Relaxed structures from a DFT study of a regular C-C bond near the interface of SiO2 on the polar faces of 4H-SiC (model 4)

They can include metastable forms and reference structures, such as a clean host or a free molecule. Learned potentials proposed many of the starting structures, and made any amorphous part.

A periodic cell (C92H8O62Si118, charge -2), relaxed in r2SCAN:
280
Lattice="11.0972 0 0 -0.4268 11.089 0 -0.2095 -0.4619 25.8273" pbc="T T T"
C 10.217 9.212 0.548
C 8.887 4.121 0.634
C 1.65 0.392 0.706
C 9.742 1.123 0.713
C 6.717 1.916 0.682
C 0.765 3.328 0.705
C 7.182 9.962 0.679
C 4.185 10.662 0.73
C 3.773 2.573 0.825
C 5.924 4.715 0.808
C 2.951 5.532 0.772
C -0.04 6.279 0.755
C 8.05 7.031 0.786
C 5.076 7.735 0.821
C 2.187 8.556 0.755
Si 6.321 0.148 1.259
Si 0.354 1.606 1.349
Si 8.456 2.371 1.303
Si 10.597 4.569 1.344
Si 1.684 6.786 1.309
Si 9.774 7.519 1.314
Si 0.811 9.743 1.313
Si 8.923 10.459 1.262
Si 3.355 0.839 1.379
Si 2.484 3.816 1.359
Si 7.631 5.303 1.374
Si 4.648 6.006 1.367
Si 6.776 8.239 1.387
Si 5.45 3.056 1.521
Si 3.844 8.969 1.513
C 6.352 0.128 3.189
C 0.368 1.6 3.23
C 8.478 2.35 3.207
C 10.608 4.556 3.23
C 1.667 6.788 3.216
C 9.772 7.524 3.216
C 0.803 9.724 3.209
C 8.918 10.46 3.175
C 3.36 0.844 3.261
C 5.485 3.059 3.349
C 2.497 3.812 3.25
C 7.632 5.292 3.257
C 4.658 6.017 3.261
C 6.782 8.258 3.264
C 3.817 8.986 3.343
Si 9.753 1.099 3.848
Si 1.644 0.363 3.873
Si 6.789 1.825 3.89
Si 3.762 2.572 3.915
Si 0.79 3.326 3.875
Si 8.91 4.062 3.873
Si 5.931 4.802 3.915
Si 2.933 5.541 3.872
Si -0.044 6.286 3.854
Si 8.064 7.023 3.88
Si 5.092 7.74 3.922
Si 2.082 8.496 3.883
Si 10.189 9.244 3.854
Si 7.208 9.99 3.851
Si 4.236 10.726 3.897
C 9.755 1.102 5.743
C -0.055 6.283 5.741
C 10.183 9.242 5.741
C 7.203 9.981 5.748
C 1.649 0.362 5.753
C 6.783 1.834 5.771
C 3.775 2.578 5.782
C 0.786 3.32 5.756
C 8.906 4.057 5.758
C 5.929 4.798 5.783
C 2.934 5.541 5.755
C 8.058 7.018 5.759
C 5.074 7.754 5.789
C 2.07 8.5 5.762
C 4.225 10.724 5.774
Si 8.057 0.607 6.401
Si 5.07 1.353 6.414
Si 2.066 2.089 6.396
Si 10.181 2.823 6.4
Si 7.204 3.561 6.412
Si 4.213 4.305 6.394
Si 1.22 5.047 6.377
Si 9.335 5.787 6.39
Si 6.351 6.523 6.407
Si 3.357 7.266 6.396
Si 0.359 8.008 6.394
Si 8.48 8.744 6.39
Si 5.499 9.484 6.409
Si 2.507 10.226 6.398
Si 10.609 10.963 6.384
C -0.066 -0.122 8.278
C 8.048 0.607 8.301
C 5.066 1.344 8.304
C 2.066 2.098 8.281
C 10.176 2.823 8.298
C 7.201 3.561 8.305
C 4.208 4.301 8.272
C 1.215 5.045 8.263
C 9.323 5.779 8.28
C 6.333 6.521 8.292
C 3.349 7.263 8.281
C 0.359 8.008 8.286
C 8.47 8.746 8.282
C 5.489 9.486 8.303
C 2.502 10.226 8.286
Si 1.646 0.374 8.905
Si 9.753 1.095 8.941
Si 6.772 1.84 8.942
Si 3.782 2.578 8.9
Si 0.787 3.329 8.919
Si 8.909 4.059 8.937
Si 5.911 4.79 8.915
Si 2.927 5.527 8.889
Si -0.064 6.271 8.899
Si 8.041 7.016 8.903
Si 5.056 7.759 8.922
Si 2.074 8.499 8.909
Si 10.176 9.249 8.915
Si 7.201 9.974 8.94
Si 4.206 10.709 8.94
C 1.659 0.383 10.776
C 9.749 1.093 10.84
C 6.778 1.84 10.839
C 3.789 2.572 10.771
C 0.79 3.337 10.813
C 8.918 4.06 10.838
C 5.909 4.784 10.798
C 2.935 5.511 10.754
C -0.054 6.267 10.771
C 8.04 7.013 10.773
C 5.056 7.761 10.813
C 2.081 8.492 10.786
C 10.183 9.256 10.794
C 7.205 9.977 10.835
C 4.212 10.703 10.843
Si 3.363 0.874 11.436
Si 0.364 1.602 11.412
Si 5.468 3.056 11.441
Si 2.52 3.785 11.415
Si 7.613 5.287 11.419
Si 4.622 6.026 11.397
Si 1.662 6.748 11.378
Si 9.767 7.514 11.36
Si 6.774 8.252 11.43
Si 0.808 9.744 11.397
Si 6.355 0.115 11.483
Si 8.486 2.337 11.494
Si 10.623 4.573 11.504
Si 3.767 8.975 11.493
Si 8.9 10.458 11.531
C 1.702 6.689 13.215
C 9.758 7.505 13.181
C 0.859 9.795 13.243
C 0.35 1.605 13.273
C 2.634 3.661 13.317
C 7.573 5.274 13.303
C 4.608 6.028 13.271
C 6.785 8.246 13.323
C 6.341 0.127 13.385
C 3.402 1.026 13.353
C 8.46 2.362 13.419
C 5.314 3.012 13.363
C 3.763 8.979 13.442
C 10.648 4.585 13.48
C 8.897 10.436 13.513
C 3.777 2.57 13.784
Si 8.106 7.02 13.827
Si 1.67 0.412 13.876
Si 5.82 4.774 13.891
Si 2.932 5.458 13.87
Si 5.093 7.714 13.925
Si 9.771 1.103 13.989
Si 6.732 1.86 14
Si 0.852 3.283 13.951
Si 8.873 4.111 14.015
Si 0.013 6.471 13.996
Si 1.916 8.412 14.013
Si 10.354 9.102 14.028
Si 7.141 9.947 14.046
Si 4.186 10.75 13.965
H 3.761 2.585 14.878
C 0.401 7.98 15.196
O 1.516 0.477 15.533
O 5.658 4.888 15.527
O 2.83 5.391 15.511
O 8.38 6.979 15.455
O 10.047 1.208 15.633
O 6.91 1.924 15.641
O 0.865 3.038 15.608
O 5.362 7.499 15.552
O 4.237 10.68 15.619
O 8.613 4.346 15.652
O 6.76 9.868 15.688
Si 0.46 1.551 16.161
H 0.389 8.053 16.273
Si 8.438 5.738 16.49
Si 5.603 6.198 16.501
Si 5.441 10.21 16.598
Si 2.889 5.491 17.108
Si 6.709 1.843 17.23
O 7.026 5.997 17.316
O 9.752 5.743 17.43
O 1.438 6.095 17.539
O 4.299 6.253 17.477
O 6.239 0.35 17.582
O 5.51 2.859 17.592
O 0.554 1.477 17.759
O 4.859 9.19 17.751
O 3.172 4.11 17.918
O 8.003 2.028 18.211
Si -0.035 6.21 18.222
O -0.357 7.765 18.582
Si 4.455 3.441 18.656
O 10.492 10.391 19.138
Si 0.234 0.885 19.216
Si 4.577 9.621 19.296
O 3.934 -0.261 19.46
O 3.75 2.293 19.506
O 0.045 5.247 19.552
Si -0.021 8.96 19.611
O 5.38 4.324 19.681
O 1.582 9.018 19.749
O 10.109 1.782 19.816
Si 8.489 1.973 19.769
O 5.958 9.988 19.998
O 1.582 0.942 20.119
Si 3.201 0.971 20.195
O 2.257 6.475 20.225
O 4.027 8.371 20.181
O 7.912 3.379 20.385
Si 2.527 8.029 20.613
O 7.945 0.762 20.719
Si 1.088 5.464 20.749
Si 6.431 3.893 20.85
O 8.258 9.278 20.929
O -0.514 8.505 21.09
Si 7.063 10.343 21.076
O 1.815 4.162 21.394
O 5.795 2.602 21.585
O 8.583 6.755 21.718
O 3.643 1.077 21.764
Si 9.16 8.267 21.797
O 6.546 5.145 21.865
O 0.403 6.187 22.026
O 2.148 8.22 22.193
Si 4.57 2.16 22.521
O 6.553 10.075 22.593
Si 7.497 6.107 22.742
O 3.78 3.509 22.95
Si 2.441 4.376 22.896
Si 1.396 7.035 23.027
O 2.62 5.958 23.289
O 6.638 7.38 23.358
O 9.19 8.573 23.4
Si 6.248 8.949 23.729
O 5.209 1.542 23.88
O 8.248 5.173 23.873
O 4.64 9.036 23.931
O 7.65 2.553 24.036
O 2.97 -0.346 24.134
O 1.01 1.439 24.102
O 10.12 3.241 24.082
O 1.456 3.939 24.071
O -0.019 10.068 24.069
O 0.329 7.475 24.161
Si 10.376 8.688 24.519
Si 8.655 3.728 24.577
Si 1.477 0.008 24.684
Si 0.473 2.846 24.694
Si 6.275 2.277 24.864
Si 3.469 9.625 24.871
O 7.042 9.463 25.043
O 5.745 3.838 25.21
O 2.457 8.326 25.18
H 9.537 0.672 25.441
H 2.779 5.081 25.509
H -0.255 5.801 25.488
H 7.803 6.573 25.523
H 3.629 2.123 25.559
H 4.808 7.278 25.556

A periodic cell (C92H8O62Si118, charge +1, net moment 1 μB), relaxed in r2SCAN:
280
Lattice="11.0972 0 0 -0.4268 11.089 0 -0.2095 -0.4619 25.8273" pbc="T T T"
C 8.884 4.122 0.645
C 10.213 9.213 0.555
C 1.643 0.393 0.711
C 9.737 1.123 0.719
C 6.712 1.918 0.689
C 0.76 3.329 0.713
C 7.175 9.963 0.681
C 4.179 10.666 0.742
C 3.768 2.575 0.83
C 5.921 4.716 0.811
C 2.945 5.535 0.78
C -0.045 6.279 0.764
C 8.045 7.032 0.791
C 5.07 7.737 0.827
C 2.181 8.562 0.766
Si 6.315 0.152 1.252
Si 0.35 1.608 1.343
Si 8.45 2.373 1.296
Si 10.592 4.569 1.34
Si 1.679 6.789 1.303
Si 9.768 7.52 1.308
Si 0.803 9.748 1.309
Si 8.919 10.458 1.253
Si 3.347 0.842 1.373
Si 2.477 3.818 1.353
Si 7.627 5.304 1.371
Si 4.644 6.007 1.36
Si 6.77 8.239 1.379
Si 5.444 3.057 1.515
Si 3.841 8.972 1.512
C 6.35 0.13 3.197
C 0.363 1.6 3.237
C 8.471 2.351 3.214
C 10.602 4.559 3.239
C 1.662 6.792 3.222
C 9.764 7.525 3.22
C 0.795 9.727 3.217
C 8.912 10.463 3.183
C 3.354 0.848 3.267
C 2.49 3.814 3.257
C 7.625 5.296 3.265
C 4.656 6.019 3.267
C 6.776 8.258 3.267
C 3.81 8.988 3.35
C 5.477 3.061 3.352
Si 9.749 1.105 3.837
Si -0.053 6.293 3.844
Si 10.184 9.241 3.846
Si 7.203 9.988 3.843
Si 1.642 0.364 3.864
Si 6.78 1.835 3.882
Si 3.759 2.575 3.908
Si 0.783 3.326 3.867
Si 8.903 4.064 3.87
Si 5.925 4.8 3.908
Si 2.932 5.544 3.862
Si 8.062 7.027 3.87
Si 5.086 7.744 3.911
Si 2.075 8.5 3.88
Si 4.229 10.729 3.891
C 9.75 1.105 5.745
C -0.059 6.286 5.744
C 10.182 9.245 5.745
C 1.645 0.368 5.76
C 6.779 1.84 5.779
C 3.775 2.58 5.788
C 0.786 3.322 5.759
C 8.905 4.058 5.766
C 5.925 4.801 5.79
C 2.929 5.545 5.756
C 8.054 7.022 5.765
C 5.074 7.756 5.79
C 2.071 8.505 5.767
C 7.2 9.988 5.75
C 4.222 10.727 5.779
Si 8.054 0.613 6.401
Si 5.07 1.354 6.41
Si 2.067 2.098 6.395
Si 10.181 2.826 6.392
Si 7.205 3.566 6.407
Si 4.209 4.311 6.388
Si 1.218 5.05 6.372
Si 9.334 5.786 6.382
Si 6.348 6.526 6.407
Si 3.356 7.269 6.388
Si 0.362 8.011 6.382
Si 8.476 8.753 6.38
Si 5.5 9.49 6.401
Si 2.506 10.231 6.389
Si 10.605 10.969 6.379
C -0.062 -0.112 8.28
C 8.05 0.615 8.312
C 5.072 1.351 8.315
C 2.074 2.108 8.293
C 10.181 2.824 8.304
C 7.205 3.567 8.316
C 4.214 4.307 8.279
C 1.218 5.049 8.265
C 9.327 5.784 8.281
C 6.334 6.526 8.302
C 3.355 7.269 8.282
C 0.361 8.013 8.284
C 8.472 8.752 8.281
C 5.497 9.492 8.307
C 2.507 10.233 8.287
Si 1.651 0.383 8.891
Si 9.753 1.1 8.936
Si 6.775 1.847 8.938
Si 3.789 2.588 8.899
Si 0.788 3.338 8.913
Si 8.918 4.064 8.931
Si 5.913 4.796 8.906
Si 2.928 5.535 8.877
Si -0.06 6.275 8.886
Si 8.043 7.021 8.89
Si 5.056 7.769 8.915
Si 2.077 8.504 8.894
Si 10.177 9.255 8.894
Si 7.205 9.981 8.934
Si 4.21 10.712 8.933
C 1.656 0.397 10.767
C 3.799 2.586 10.802
C 0.785 3.344 10.817
C 8.92 4.068 10.845
C 5.906 4.795 10.819
C 2.93 5.522 10.751
C -0.057 6.274 10.766
C 8.035 7.02 10.765
C 5.052 7.774 10.816
C 2.076 8.5 10.779
C 10.181 9.261 10.78
C 7.206 9.983 10.844
C 4.209 10.708 10.85
C 9.745 1.095 10.851
C 6.777 1.849 10.869
Si 9.759 7.518 11.336
Si 3.356 0.871 11.431
Si 0.363 1.61 11.417
Si 5.488 3.075 11.408
Si 2.506 3.804 11.411
Si 7.622 5.299 11.413
Si 4.608 6.048 11.39
Si 1.657 6.757 11.362
Si 6.771 8.255 11.433
Si 0.804 9.758 11.367
Si 6.347 0.108 11.48
Si 8.495 2.35 11.492
Si 10.624 4.589 11.5
Si 3.751 8.982 11.485
Si 8.912 10.448 11.519
C 1.692 6.694 13.208
C 9.751 7.512 13.156
C 0.844 9.804 13.212
C 0.346 1.613 13.277
C 2.623 3.657 13.334
C 7.573 5.279 13.297
C 4.575 6.069 13.26
C 6.774 8.239 13.329
C 6.344 0.092 13.383
C 3.384 1.048 13.374
C 8.473 2.358 13.418
C 5.232 3.002 13.513
C 10.643 4.608 13.516
C 3.724 8.997 13.466
C 3.696 2.558 13.612
C 8.917 10.413 13.557
Si 8.105 7.025 13.834
Si 1.65 0.419 13.889
Si 5.822 4.907 13.88
Si 2.922 5.464 13.894
Si 5.074 7.743 13.945
Si 1.895 8.428 13.947
Si 9.791 1.099 14.019
Si 6.818 1.752 14.023
Si 0.844 3.282 13.986
Si 8.861 4.115 14.046
Si -0.002 6.481 13.955
Si 10.349 9.106 13.957
Si 4.177 10.766 14
Si 7.143 9.917 14.081
H 5.433 3.093 14.611
C 0.377 8.015 15.169
O 8.421 6.975 15.445
O 1.479 0.443 15.532
O 5.672 4.954 15.51
O 2.825 5.437 15.519
O 10.047 1.216 15.649
O 6.957 1.882 15.642
O 0.87 3.022 15.625
O 5.342 7.527 15.559
O 4.251 10.685 15.637
O 8.573 4.349 15.661
O 6.757 9.856 15.702
Si 0.462 1.541 16.203
H 0.379 8.072 16.251
Si 8.441 5.748 16.514
Si 5.595 6.242 16.535
Si 5.444 10.202 16.64
Si 2.884 5.488 17.135
Si 6.737 1.836 17.258
O 7.028 6.041 17.315
O 9.772 5.733 17.409
O 5.526 2.865 17.529
O 1.425 6.082 17.531
O 4.287 6.273 17.487
O 6.258 0.347 17.595
O 0.563 1.463 17.784
O 4.862 9.175 17.766
O 3.199 4.096 17.893
O 8.027 2.035 18.219
Si -0.036 6.201 18.253
Si 4.478 3.415 18.638
O -0.362 7.759 18.574
O 10.5 10.379 19.145
Si 0.242 0.869 19.251
Si 4.58 9.588 19.33
O 3.94 -0.294 19.476
O 3.779 2.248 19.456
O 0.033 5.228 19.562
Si -0.018 8.946 19.623
O 5.409 4.295 19.651
O 1.585 8.993 19.745
O 10.12 1.772 19.834
Si 8.503 1.972 19.793
O 5.97 9.956 20.003
O 1.598 0.933 20.13
Si 3.218 0.954 20.197
O 2.236 6.452 20.227
O 4.026 8.33 20.19
O 7.93 3.382 20.391
Si 2.521 8.004 20.623
O 7.932 0.758 20.715
Si 1.075 5.44 20.769
Si 6.443 3.888 20.851
O 8.276 9.289 20.942
O -0.511 8.477 21.093
Si 7.068 10.337 21.085
O 1.808 4.142 21.408
O 5.809 2.594 21.579
O 8.568 6.752 21.717
O 3.656 1.083 21.76
Si 9.159 8.257 21.802
O 6.536 5.143 21.861
O 0.388 6.165 22.043
O 2.137 8.204 22.199
Si 4.583 2.163 22.518
O 6.551 10.072 22.601
Si 7.482 6.108 22.742
O 3.804 3.518 22.943
Si 2.454 4.367 22.902
Si 1.387 7.017 23.033
O 2.615 5.949 23.299
O 6.629 7.378 23.371
O 9.189 8.554 23.409
Si 6.244 8.946 23.733
O 5.213 1.542 23.884
O 8.229 5.178 23.885
O 4.638 9.036 23.95
O 7.66 2.55 24.049
O 2.969 -0.338 24.145
O 0.979 1.429 24.11
O 10.127 3.275 24.092
O 1.493 3.916 24.095
O -0.017 10.054 24.074
O 0.334 7.462 24.181
Si 10.377 8.676 24.516
Si 8.653 3.738 24.575
Si 1.469 0.005 24.679
Si 0.473 2.849 24.692
Si 6.277 2.278 24.861
Si 3.465 9.63 24.875
O 7.039 9.463 25.053
O 5.744 3.838 25.22
O 2.453 8.333 25.204
H 9.535 0.673 25.446
H 2.772 5.082 25.516
H -0.258 5.8 25.496
H 7.796 6.57 25.527
H 3.624 2.125 25.564
H 4.801 7.281 25.561

A periodic cell (C92H8O62Si118, charge +2), relaxed in r2SCAN:
280
Lattice="11.0972 0 0 -0.4268 11.089 0 -0.2095 -0.4619 25.8273" pbc="T T T"
C 8.885 4.121 0.641
C 10.213 9.212 0.552
C 1.643 0.392 0.706
C 9.737 1.122 0.715
C 6.713 1.917 0.687
C 0.76 3.329 0.707
C 7.175 9.963 0.678
C 4.179 10.667 0.739
C 3.768 2.575 0.825
C 5.921 4.716 0.805
C 2.945 5.535 0.775
C -0.045 6.279 0.76
C 8.045 7.032 0.787
C 5.069 7.737 0.823
C 2.181 8.562 0.761
Si 6.315 0.152 1.243
Si 8.919 10.457 1.245
Si 0.35 1.608 1.333
Si 8.451 2.373 1.287
Si 2.477 3.818 1.343
Si 10.593 4.569 1.331
Si 1.678 6.79 1.294
Si 9.768 7.521 1.3
Si 0.802 9.748 1.301
Si 3.346 0.841 1.364
Si 7.628 5.305 1.361
Si 4.644 6.007 1.351
Si 6.769 8.239 1.373
Si 5.445 3.057 1.506
Si 3.84 8.973 1.504
C 6.349 0.13 3.194
C 0.363 1.601 3.232
C 8.471 2.352 3.21
C 10.602 4.56 3.234
C 1.661 6.793 3.217
C 9.764 7.526 3.217
C 0.794 9.727 3.214
C 8.911 10.463 3.181
C 3.353 0.848 3.263
C 5.476 3.062 3.347
C 2.489 3.816 3.252
C 7.625 5.296 3.26
C 4.655 6.02 3.261
C 6.775 8.258 3.264
C 3.808 8.988 3.345
Si 9.75 1.106 3.827
Si 2.929 5.546 3.849
Si -0.054 6.294 3.836
Si 10.183 9.242 3.839
Si 7.202 9.988 3.834
Si 1.64 0.364 3.853
Si 6.78 1.835 3.868
Si 3.757 2.576 3.894
Si 0.781 3.327 3.855
Si 8.904 4.065 3.859
Si 5.925 4.802 3.895
Si 8.062 7.027 3.861
Si 5.084 7.745 3.901
Si 2.074 8.501 3.872
Si 4.228 10.728 3.879
C 9.751 1.107 5.743
C 2.926 5.548 5.75
C -0.06 6.288 5.742
C 10.181 9.246 5.745
C 7.198 9.987 5.748
C 1.643 0.367 5.755
C 6.779 1.841 5.772
C 3.772 2.581 5.782
C 0.783 3.325 5.754
C 8.905 4.06 5.761
C 5.925 4.805 5.783
C 8.055 7.024 5.762
C 5.071 7.759 5.788
C 2.069 8.505 5.766
C 4.22 10.726 5.774
Si 8.055 0.611 6.385
Si 5.069 1.352 6.386
Si 2.059 2.097 6.374
Si 10.179 2.828 6.384
Si 7.207 3.568 6.386
Si 4.206 4.316 6.366
Si 1.216 5.052 6.364
Si 9.333 5.788 6.375
Si 6.348 6.532 6.391
Si 3.354 7.271 6.381
Si 0.36 8.012 6.377
Si 8.475 8.754 6.375
Si 5.497 9.492 6.394
Si 2.504 10.231 6.38
Si 10.604 10.969 6.373
C -0.065 -0.111 8.284
C 8.054 0.61 8.304
C 5.069 1.35 8.301
C 2.061 2.105 8.281
C 10.179 2.826 8.306
C 7.205 3.57 8.304
C 4.211 4.312 8.264
C 1.218 5.051 8.265
C 9.326 5.786 8.281
C 6.335 6.539 8.293
C 3.353 7.269 8.285
C 0.358 8.014 8.285
C 8.469 8.754 8.283
C 5.493 9.494 8.312
C 2.504 10.234 8.288
Si 3.774 2.587 8.832
Si 1.647 0.38 8.883
Si 9.752 1.102 8.935
Si 6.783 1.841 8.888
Si 0.784 3.343 8.905
Si 8.919 4.069 8.928
Si 5.916 4.813 8.854
Si 2.923 5.537 8.87
Si -0.062 6.278 8.884
Si 8.045 7.024 8.89
Si 5.051 7.772 8.916
Si 2.073 8.503 8.893
Si 10.174 9.255 8.894
Si 7.203 9.979 8.934
Si 4.205 10.712 8.925
C 1.653 0.4 10.776
C 3.784 2.584 10.761
C 0.787 3.345 10.827
C 8.919 4.069 10.846
C 5.909 4.815 10.795
C 2.932 5.52 10.762
C -0.058 6.275 10.769
C 8.031 7.02 10.768
C 5.048 7.775 10.821
C 2.074 8.499 10.782
C 10.177 9.263 10.783
C 7.2 9.988 10.846
C 9.734 1.099 10.851
C 6.78 1.844 10.854
C 4.203 10.714 10.864
Si 5.493 3.085 11.117
Si 9.756 7.519 11.34
Si 3.351 0.874 11.393
Si 0.348 1.61 11.416
Si 2.506 3.806 11.38
Si 7.629 5.3 11.425
Si 4.608 6.053 11.404
Si 1.651 6.758 11.37
Si 6.77 8.257 11.44
Si 0.799 9.751 11.369
Si 6.345 0.108 11.494
Si 8.494 2.36 11.508
Si 10.619 4.595 11.507
Si 3.746 8.978 11.495
Si 8.907 10.45 11.526
C 1.698 6.685 13.217
C 9.749 7.506 13.16
C 0.845 9.801 13.213
C 0.321 1.609 13.272
C 7.558 5.269 13.304
C 4.597 6.05 13.273
C 6.775 8.243 13.332
C 6.349 0.109 13.387
C 3.385 1.084 13.404
C 8.443 2.362 13.428
C 2.655 3.616 13.352
C 10.645 4.605 13.522
C 3.724 8.996 13.473
C 3.692 2.541 13.56
C 8.914 10.413 13.56
C 5.165 2.967 13.837
Si 8.097 7.02 13.841
Si 1.612 0.416 13.881
Si 5.813 4.854 13.946
Si 2.947 5.473 13.9
Si 9.76 1.101 14.031
Si 0.819 3.261 13.985
Si -0.001 6.479 13.966
Si 5.084 7.739 13.956
Si 1.896 8.427 13.959
Si 10.342 9.101 13.963
Si 4.207 10.758 14.01
Si 6.763 1.788 14.085
Si 8.849 4.115 14.061
Si 7.142 9.923 14.088
H 5.041 3.042 14.947
C 0.377 8.016 15.173
O 8.418 6.982 15.446
O 1.484 0.442 15.52
O 2.839 5.399 15.516
O 0.883 3.011 15.616
O 5.706 5.005 15.565
O 5.336 7.558 15.57
O 4.262 10.704 15.642
O 10.052 1.217 15.652
O 7.045 1.845 15.685
O 8.562 4.365 15.672
O 6.757 9.859 15.703
Si 0.464 1.535 16.213
H 0.376 8.073 16.255
Si 8.44 5.767 16.533
Si 5.607 6.294 16.574
Si 5.452 10.203 16.656
Si 2.895 5.489 17.142
Si 6.766 1.822 17.287
O 9.783 5.741 17.403
O 7.043 6.101 17.351
O 5.534 2.844 17.506
O 1.429 6.07 17.515
O 4.275 6.308 17.493
O 6.272 0.337 17.617
O 0.572 1.459 17.787
O 4.867 9.169 17.769
O 3.233 4.095 17.88
O 8.038 2.036 18.257
Si -0.025 6.203 18.255
Si 4.504 3.404 18.634
O -0.339 7.764 18.562
O 10.51 10.379 19.147
Si 0.254 0.866 19.262
Si 4.589 9.588 19.338
O 3.949 -0.294 19.466
O 3.792 2.247 19.452
O 5.449 4.282 19.631
O 0.043 5.228 19.559
Si -0.007 8.946 19.625
Si 8.524 1.973 19.829
O 1.596 8.999 19.752
O 10.141 1.774 19.85
O 5.98 9.964 20.004
O 1.614 0.933 20.129
Si 3.232 0.951 20.195
O 2.239 6.457 20.22
O 4.036 8.331 20.198
O 7.956 3.384 20.425
Si 2.528 8.005 20.628
O 7.952 0.756 20.74
Si 1.083 5.44 20.769
Si 6.46 3.885 20.858
O 8.281 9.282 20.939
O -0.508 8.464 21.086
Si 7.078 10.333 21.091
O 1.821 4.143 21.404
O 5.814 2.592 21.574
O 8.568 6.745 21.713
O 3.669 1.075 21.757
Si 9.162 8.247 21.797
O 6.529 5.144 21.863
O 0.395 6.161 22.044
O 2.142 8.201 22.204
Si 4.59 2.159 22.516
O 6.556 10.067 22.603
Si 7.481 6.106 22.741
O 3.81 3.511 22.944
Si 2.462 4.364 22.9
Si 1.393 7.012 23.035
O 2.623 5.946 23.301
O 6.631 7.375 23.374
O 9.192 8.545 23.404
Si 6.247 8.942 23.732
O 5.218 1.537 23.882
O 8.228 5.177 23.885
O 4.641 9.034 23.95
O 7.664 2.547 24.047
O 2.97 -0.336 24.141
O 0.976 1.427 24.105
O 10.129 3.277 24.088
O 1.498 3.914 24.091
O -0.015 10.05 24.07
O 0.338 7.457 24.184
Si 10.379 8.671 24.509
Si 8.655 3.738 24.568
Si 1.469 0.003 24.671
Si 0.475 2.848 24.683
Si 6.28 2.276 24.855
Si 3.466 9.63 24.868
O 7.043 9.461 25.052
O 5.744 3.835 25.217
O 2.455 8.333 25.202
H 9.534 0.671 25.442
H 2.771 5.085 25.511
H -0.259 5.801 25.492
H 7.797 6.571 25.523
H 3.625 2.126 25.558
H 4.801 7.283 25.557
